Relaxed structures: Pnma Pd3B(001) on F-43m ZnS(110)

1 cell of Pd3B(001) on 2 of ZnS(110), with [100] along [001]; the film is strained by −0.2% and −1.9% in the plane and +1.5% along its normal. The learned potential PET-MAD placed the film on the substrate, for up to three pairs of terminations. DFT then relaxed up to 6 Å on each side of the interface, with the rest of the substrate held and the rest of the film rigid, and the same atoms of each slab alone.

The interface (10 B, 30 Pd, 20 S and 20 Zn atoms), relaxed in r2SCAN+rVV10:
80
Lattice="0 5.3705 0 -7.595 0 0 0 0 43.2" pbc="T T F"
S -3.799 4.121 6.811
S -0.002 4.121 6.811
Zn -5.699 3.067 7.376
Zn -1.902 3.067 7.376
Zn -7.593 5.366 8.751
Zn -3.796 5.366 8.751
S -5.695 1.343 8.852
S -1.898 1.343 8.852
S -7.594 4.047 10.71
S -3.796 4.047 10.71
Zn -5.695 2.696 10.759
Zn -1.898 2.696 10.759
Zn -3.798 0 12.629
Zn 0 0 12.629
S -5.696 1.343 12.629
S -1.899 1.343 12.629
Zn -5.696 2.685 14.528
Zn -1.899 2.685 14.528
S -3.798 4.028 14.528
S 0 4.028 14.528
Zn -3.798 0 16.427
Zn 0 0 16.427
S -5.696 1.343 16.427
S -1.899 1.343 16.427
Zn -5.696 2.685 18.326
Zn -1.899 2.685 18.326
S -3.798 4.028 18.326
S 0 4.028 18.326
S -5.695 1.317 20.184
S -1.898 1.338 20.235
Zn -3.78 5.363 20.234
Zn -0.015 5.363 20.234
Zn -5.694 2.779 21.986
S -3.759 4.006 22.129
S -0.035 4.005 22.129
Zn -1.897 2.619 22.171
S -5.694 1.195 23.676
Zn -3.771 5.216 24.136
Zn -0.022 5.217 24.135
S -1.896 1.362 24.155
B -5.694 1.847 25.406
Pd -7.056 3.369 25.919
Pd -4.332 3.369 25.919
Pd -1.896 4.771 25.915
Pd -7.059 0.679 26.608
Pd -4.328 0.679 26.609
Pd -1.897 2.11 26.553
B -5.694 4.484 27.16
B -1.899 0.338 27.79
Pd -5.695 2.577 28.243
Pd -3.249 4.112 28.35
Pd -0.544 4.112 28.35
Pd -3.249 1.439 29.068
Pd -0.547 1.437 29.063
Pd -5.694 5.282 29.183
B -1.895 3.002 29.64
B -5.693 1.812 30.221
Pd -1.899 4.884 30.709
Pd -7.053 3.38 30.786
Pd -4.341 3.389 30.785
Pd -7.059 0.701 31.522
Pd -4.332 0.714 31.533
Pd -1.9 2.199 31.623
B -5.695 4.52 32.078
B -1.898 0.313 32.684
Pd -5.696 2.635 33.157
Pd -3.264 4.137 33.225
Pd -0.533 4.14 33.228
Pd -3.255 1.462 33.964
Pd -0.54 1.464 33.956
Pd -5.697 5.33 34.074
B -1.896 3.051 34.563
B -5.694 1.869 35.168
Pd -1.899 4.887 35.576
Pd -7.092 3.393 35.746
Pd -4.298 3.397 35.742
Pd -7.101 0.751 36.406
Pd -4.294 0.756 36.411
Pd -1.899 2.192 36.407
B -5.695 4.682 36.395

The strained slab of Pnma Pd3B(001) alone (10 B and 30 Pd atoms), relaxed in r2SCAN+rVV10:
40
Lattice="0 5.3705 0 -7.595 0 0 0 0 24" pbc="T T F"
B -5.698 1.957 6.741
Pd -7.107 3.395 6.743
Pd -4.29 3.395 6.744
Pd -1.901 4.843 6.76
Pd -7.095 0.67 7.423
Pd -4.302 0.67 7.427
Pd -1.901 2.169 7.585
B -5.7 4.495 7.977
B -1.901 0.33 8.601
Pd -5.697 2.594 9.067
Pd -3.255 4.101 9.2
Pd -0.542 4.101 9.2
Pd -3.265 1.41 9.931
Pd -0.535 1.409 9.927
Pd -5.695 5.271 9.994
B -1.897 2.965 10.478
B -5.694 1.782 11.061
Pd -1.9 4.854 11.545
Pd -7.051 3.357 11.624
Pd -4.344 3.366 11.623
Pd -7.059 0.667 12.363
Pd -4.333 0.681 12.375
Pd -1.901 2.165 12.465
B -5.696 4.486 12.92
B -1.899 0.28 13.525
Pd -5.697 2.602 13.999
Pd -3.265 4.104 14.067
Pd -0.534 4.107 14.07
Pd -3.256 1.428 14.806
Pd -0.54 1.43 14.798
Pd -5.698 5.297 14.916
B -1.897 3.017 15.405
B -5.695 1.836 16.01
Pd -1.9 4.854 16.418
Pd -7.092 3.36 16.588
Pd -4.299 3.363 16.584
Pd -7.102 0.718 17.248
Pd -1.899 2.158 17.249
B -5.696 4.649 17.237
Pd -4.295 0.723 17.253
